Relaxed structures: Pm-3m ZrRh3(100) on P63/mmc MoS2(0001)

3 cells of ZrRh3(100) on 5 of MoS2(0001), with [011] along [1-100]; the film is strained by −0.9% and −4.6% in the plane and +2.9% along its normal. The learned potential PET-MAD placed the film on the substrate, for up to three pairs of terminations. DFT then relaxed up to 6 Å on each side of the interface, with the rest of the substrate held and the rest of the film rigid, and the same atoms of each slab alone.

The interface (20 Mo, 27 Rh, 40 S and 9 Zr atoms), relaxed in r2SCAN+rVV10:
96
Lattice="0 5.4989 0 -7.9369 -2.7494 0 0 0 48" pbc="T T F"
S -6.351 -1.832 7.128
S -4.763 0.918 7.128
S -1.589 0.918 7.128
S -3.176 3.667 7.128
S -0.001 3.667 7.128
Mo -4.764 -0.916 8.684
Mo -6.352 1.833 8.684
Mo -3.177 1.833 8.684
Mo -0.002 1.833 8.684
Mo -1.59 4.583 8.684
S -6.352 -1.831 10.24
S -4.764 0.918 10.24
S -1.589 0.918 10.24
S -3.177 3.668 10.24
S -0.002 3.668 10.24
S -4.762 -0.916 13.289
S -6.349 1.833 13.289
S -3.175 1.833 13.289
S 0 1.833 13.289
S -1.587 4.582 13.289
Mo -6.349 -1.833 14.845
Mo -4.762 0.916 14.845
Mo -1.587 0.916 14.845
Mo -3.175 3.666 14.845
Mo 0 3.666 14.845
S -4.762 -0.916 16.401
S -6.349 1.833 16.401
S -3.175 1.833 16.401
S 0 1.833 16.401
S -1.587 4.582 16.401
S -6.349 -1.833 19.49
S -4.762 0.916 19.49
S -1.587 0.916 19.49
S -3.175 3.666 19.49
S 0 3.666 19.49
Mo -4.762 -0.916 21.046
Mo -6.349 1.833 21.046
Mo -3.175 1.833 21.046
Mo 0 1.833 21.046
Mo -1.587 4.582 21.046
S -6.349 -1.833 22.602
S -4.762 0.916 22.602
S -1.587 0.916 22.602
S -3.175 3.666 22.602
S 0 3.666 22.602
S -4.775 -0.911 25.628
S -6.369 1.845 25.626
S -3.18 1.843 25.627
S -0.01 1.84 25.628
S -1.599 4.588 25.629
Mo -6.359 -1.817 27.18
Mo -4.777 0.921 27.163
Mo -1.592 0.919 27.183
Mo -3.191 3.683 27.177
Mo -0.017 3.672 27.182
S -6.356 1.853 28.721
S -3.193 1.851 28.711
S -4.772 -0.86 28.816
S -0.019 1.845 28.76
S -1.597 4.595 28.771
Rh -6.052 -0.957 30.882
Rh -3.404 -0.935 30.86
Rh -6.043 1.796 30.94
Rh -3.403 1.822 30.934
Rh -0.757 4.697 30.949
Rh -0.755 1.946 30.957
Rh -7.374 -2.284 32.916
Zr -7.367 0.46 32.935
Rh -4.726 0.508 32.931
Zr -2.09 0.456 32.928
Rh -2.081 3.217 32.913
Zr -4.726 3.277 32.901
Rh -6.051 -0.892 34.922
Rh -3.405 -0.893 34.923
Rh -0.761 1.841 34.923
Rh -6.05 1.861 34.92
Rh -3.406 1.86 34.917
Rh -0.76 4.591 34.922
Rh -7.375 -2.272 36.935
Zr -7.375 0.479 36.919
Rh -4.729 0.478 36.935
Zr -2.084 0.479 36.919
Zr -4.729 3.229 36.919
Rh -2.084 3.227 36.935
Rh -6.051 -0.897 38.951
Rh -3.405 -0.896 38.951
Rh -6.051 1.853 38.951
Rh -3.406 1.852 38.951
Rh -0.759 1.853 38.951
Rh -0.76 4.601 38.951
Rh -7.371 -2.27 40.926
Zr -7.371 0.479 40.881
Rh -4.725 0.479 40.926
Zr -2.08 0.479 40.881
Zr -4.726 3.229 40.881
Rh -2.08 3.228 40.926

The strained slab of Pm-3m ZrRh3(100) alone (27 Rh and 9 Zr atoms), relaxed in r2SCAN+rVV10:
36
Lattice="0 5.4989 0 -7.9369 -2.7494 0 0 0 23.04" pbc="T T F"
Rh -6.069 -0.884 6.522
Rh -3.423 -0.884 6.526
Rh -6.069 1.866 6.526
Rh -3.423 1.866 6.522
Rh -0.777 1.866 6.526
Rh -0.777 4.615 6.522
Zr -7.392 0.491 8.448
Zr -2.1 0.491 8.448
Zr -4.746 3.24 8.448
Rh -7.392 -2.258 8.505
Rh -4.746 0.491 8.505
Rh -2.1 3.24 8.505
Rh -6.069 -0.884 10.474
Rh -3.423 -0.884 10.475
Rh -6.069 1.866 10.475
Rh -3.423 1.866 10.474
Rh -0.777 1.866 10.475
Rh -0.778 4.615 10.474
Rh -7.392 -2.259 12.493
Zr -7.392 0.492 12.477
Rh -4.746 0.49 12.493
Zr -2.1 0.492 12.477
Zr -4.746 3.241 12.477
Rh -2.101 3.24 12.493
Rh -6.068 -0.885 14.509
Rh -3.422 -0.883 14.51
Rh -6.068 1.866 14.51
Rh -3.422 1.865 14.509
Rh -0.776 1.866 14.51
Rh -0.777 4.614 14.509
Zr -7.388 0.492 16.44
Zr -2.097 0.492 16.44
Zr -4.742 3.242 16.44
Rh -7.388 -2.258 16.484
Rh -4.742 0.492 16.484
Rh -2.096 3.241 16.484

The interface (20 Mo, 27 Rh, 40 S and 9 Zr atoms), relaxed in r2SCAN+rVV10:
96
Lattice="0 5.4989 0 -7.9369 -2.7494 0 0 0 48" pbc="T T F"
S -6.351 -1.832 7.068
S -4.763 0.918 7.068
S -1.589 0.918 7.068
S -3.176 3.667 7.068
S -0.001 3.667 7.068
Mo -4.764 -0.916 8.624
Mo -6.352 1.833 8.624
Mo -3.177 1.833 8.624
Mo -0.002 1.833 8.624
Mo -1.59 4.583 8.624
S -6.352 -1.831 10.179
S -4.764 0.918 10.179
S -1.589 0.918 10.179
S -3.177 3.668 10.179
S -0.002 3.668 10.179
S -4.762 -0.916 13.229
S -6.349 1.833 13.229
S -3.175 1.833 13.229
S 0 1.833 13.229
S -1.587 4.582 13.229
Mo -6.349 -1.833 14.785
Mo -4.762 0.916 14.785
Mo -1.587 0.916 14.785
Mo -3.175 3.666 14.785
Mo 0 3.666 14.785
S -4.762 -0.916 16.34
S -6.349 1.833 16.34
S -3.175 1.833 16.34
S 0 1.833 16.34
S -1.587 4.582 16.34
S -6.349 -1.833 19.43
S -4.762 0.916 19.43
S -1.587 0.916 19.43
S -3.175 3.666 19.43
S 0 3.666 19.43
Mo -4.762 -0.916 20.986
Mo -6.349 1.833 20.986
Mo -3.175 1.833 20.986
Mo 0 1.833 20.986
Mo -1.587 4.582 20.986
S -6.349 -1.833 22.542
S -4.762 0.916 22.542
S -1.587 0.916 22.542
S -3.175 3.666 22.542
S 0 3.666 22.542
S -4.784 -0.924 25.528
S -3.157 1.826 25.525
S -6.391 1.835 25.602
S -0.001 1.885 25.618
S -1.55 4.583 25.601
Mo -6.36 -1.824 27.125
Mo -4.756 0.917 27.075
Mo -1.582 0.925 27.122
Mo -3.183 3.665 27.075
Mo -0.003 3.681 27.216
S -4.749 -0.905 28.606
S -3.191 1.843 28.606
S -0.004 1.829 28.783
S -6.23 1.865 28.792
S -1.71 4.618 28.791
Rh -2.615 -0.89 30.965
Rh -0.006 1.808 31
Rh -5.333 1.861 30.965
Zr -0.006 4.538 31.136
Zr -5.299 -0.901 31.19
Zr -2.65 1.848 31.192
Rh -3.972 0.461 33.031
Rh -3.977 3.213 33.035
Rh -1.319 0.447 33.069
Rh -6.622 0.468 33.066
Rh -6.629 3.198 33.065
Rh -1.324 3.217 33.067
Zr -5.294 -0.919 35.067
Rh -2.653 -0.919 35.095
Rh -5.294 1.832 35.094
Zr -2.656 1.831 35.068
Rh -0.007 1.829 35.08
Zr -0.005 4.581 35.082
Rh -6.62 -2.293 37.089
Rh -6.62 0.455 37.089
Rh -3.974 0.456 37.089
Rh -1.329 0.455 37.089
Rh -3.974 3.205 37.089
Rh -1.329 3.206 37.089
Zr -5.298 -0.918 39.093
Rh -5.297 1.83 39.102
Zr -2.652 1.831 39.093
Rh -0.006 1.83 39.102
Rh -2.652 4.58 39.102
Zr -0.007 4.581 39.093
Rh -6.617 0.454 41.02
Rh -3.971 0.454 41.019
Rh -1.326 0.454 41.02
Rh -6.617 3.204 41.019
Rh -3.972 3.203 41.02
Rh -1.325 3.204 41.019

The strained slab of Pm-3m ZrRh3(100) alone (27 Rh and 9 Zr atoms), relaxed in r2SCAN+rVV10:
36
Lattice="0 5.4989 0 -7.9369 -2.7494 0 0 0 23.04" pbc="T T F"
Rh -2.654 -0.916 6.538
Rh -5.3 1.833 6.538
Rh -0.009 1.833 6.538
Zr -5.3 -0.916 6.593
Zr -2.654 1.833 6.593
Zr -0.009 4.583 6.593
Rh -6.623 -2.291 8.53
Rh -6.623 0.459 8.531
Rh -3.977 0.459 8.53
Rh -1.331 0.459 8.531
Rh -3.977 3.208 8.531
Rh -1.331 3.208 8.53
Zr -5.3 -0.916 10.531
Zr -2.655 1.834 10.531
Zr -0.009 4.583 10.531
Rh -2.654 -0.916 10.555
Rh -5.3 1.833 10.555
Rh -0.009 1.833 10.555
Rh -6.623 -2.29 12.552
Rh -6.623 0.458 12.552
Rh -3.978 0.459 12.552
Rh -1.332 0.458 12.552
Rh -3.978 3.208 12.552
Rh -1.332 3.209 12.552
Zr -5.301 -0.915 14.556
Rh -2.655 -0.916 14.565
Rh -5.301 1.833 14.565
Zr -2.656 1.834 14.556
Rh -0.009 1.833 14.565
Zr -0.01 4.584 14.556
Rh -6.62 -2.292 16.482
Rh -6.621 0.457 16.483
Rh -3.974 0.457 16.482
Rh -1.329 0.457 16.483
Rh -3.975 3.206 16.483
Rh -1.329 3.207 16.482
